Relaxed structures: AlAs0.1875P0.8125/Al0.5625Ga0.4375As on AlAs0.8125P0.1875(001)

Each layer is strained to the substrate's lattice, and an alloy is one quasirandom cell.

Bulk AlAs0.1875P0.8125, strained in its (001) plane (AlAs0.1875P0.8125), relaxed in r2SCAN+rVV10:
{"group": "C2", "cell": {"a": 11.256, "b": 11.256, "c": 10.737, "beta": 90.0}, "sites": [["Al", "4c", 0.124, 0.6248, 0.3751], ["Al", "4c", 0.1242, 0.6246, 0.874], ["Al", "4c", 0.1244, 0.3756, 0.6258], ["Al", "4c", 0.127, 0.3781, 0.1292], ["Al", "4c", 0.1272, 0.8721, 0.6208], ["Al", "4c", 0.1274, 0.8722, 0.1219], ["Al", "4c", 0.1276, 0.1276, 0.3782], ["Al", "4c", 0.1303, 0.1249, 0.8749], ["As", "2a", 0, 0.2517, 0], ["As", "4c", 0.0001, 0.9991, 0.2511], ["P", "2a", 0, 0.7482, 0], ["P", "2b", 0, 0.2518, 0.5], ["P", "2b", 0, 0.7482, 0.5], ["P", "4c", 0, 0.5009, 0.7489], ["P", "4c", 0.2481, 0.4999, 0.9997], ["P", "4c", 0.2482, 0.5, 0.5001], ["P", "4c", 0.249, 0.7501, 0.2513], ["P", "4c", 0.2491, 0.75, 0.749]]}

A superlattice of the two layers (37 Al, 29 As, 11 Ga and 19 P atoms), relaxed in r2SCAN:
96
Lattice="7.9592 0 0 0 7.9592 0 0 0 33.1723" pbc="T T T"
Al 4.025 7.949 0.637
Al 7.913 0.001 0.652
Al 0 3.98 0.684
Al 3.98 3.99 0.668
P 1.999 3.989 2.011
P 5.961 3.99 1.995
As 1.998 7.95 2.011
P 5.961 7.949 2.017
Al 5.927 2.002 3.315
Al 2.034 2.031 3.362
Al 1.993 5.928 3.399
Al 5.965 5.956 3.353
P 3.996 2.005 4.707
As 7.945 2.004 4.701
P 3.995 5.954 4.706
P 7.944 5.953 4.701
Al 7.916 7.917 6.044
Al 4.022 7.957 6.013
Al 3.989 3.983 6.057
Al 7.951 4.02 6.089
P 1.997 3.986 7.397
P 5.963 3.986 7.397
As 1.997 7.953 7.397
P 5.962 7.952 7.399
Al 5.97 1.999 8.718
Al 5.963 5.96 8.727
Al 1.989 2.032 8.761
Al 1.995 5.928 8.771
P 3.995 2.005 10.065
P 7.944 2.005 10.067
P 3.995 5.954 10.066
P 7.944 5.955 10.069
Al 7.917 0.001 11.373
Al 3.992 3.986 11.409
Al 7.946 3.979 11.419
Al 4.021 7.954 11.36
P 1.996 3.987 12.729
P 5.962 3.986 12.749
As 1.997 7.952 12.733
P 5.961 7.952 12.735
Al 2.033 2.034 14.082
Al 5.926 1.99 14.052
Al 1.992 5.926 14.115
Al 5.965 5.968 14.084
P 3.987 1.996 15.432
As 7.951 1.994 15.433
P 3.986 5.963 15.427
P 7.95 5.964 15.425
Ga 3.99 3.985 16.77
Al 7.95 4.025 16.797
Al 0.001 7.914 16.793
Al 3.978 7.954 16.756
As 1.995 3.986 18.193
As 5.965 3.988 18.212
As 5.959 7.95 18.193
As 2 7.953 18.194
Al 1.993 1.992 19.608
Ga 5.967 1.988 19.617
Ga 2.002 5.966 19.624
Ga 5.957 5.97 19.631
As 0.004 1.987 21.033
As 3.976 1.985 21.038
As 0.001 5.974 21.037
As 3.978 5.975 21.058
Al 0 0.001 22.462
Al 3.98 0.005 22.47
Ga 3.981 3.977 22.46
Ga 7.958 3.981 22.453
As 1.989 0.002 23.883
As 5.971 0.003 23.884
As 1.988 3.977 23.882
As 5.971 3.974 23.883
Al 1.989 1.99 25.305
Al 5.971 1.989 25.311
Al 1.989 5.969 25.298
Ga 5.969 5.966 25.302
As 0.002 1.989 26.728
As 3.978 1.987 26.728
As 0.003 5.971 26.726
As 3.976 5.973 26.726
Al 0.004 3.981 28.141
Al 0 0 28.151
Al 3.981 -0.001 28.157
Ga 3.978 3.982 28.151
As 1.988 0.003 29.572
As 5.972 0.002 29.573
As 1.985 3.976 29.575
As 5.975 3.978 29.557
Al 1.991 1.987 31.002
Ga 5.969 2 30.991
Ga 1.987 5.97 30.993
Ga 5.973 5.96 30.983
As 3.984 1.998 32.42
As 7.956 1.999 32.421
As 3.987 5.962 32.4
As 7.953 5.961 32.42
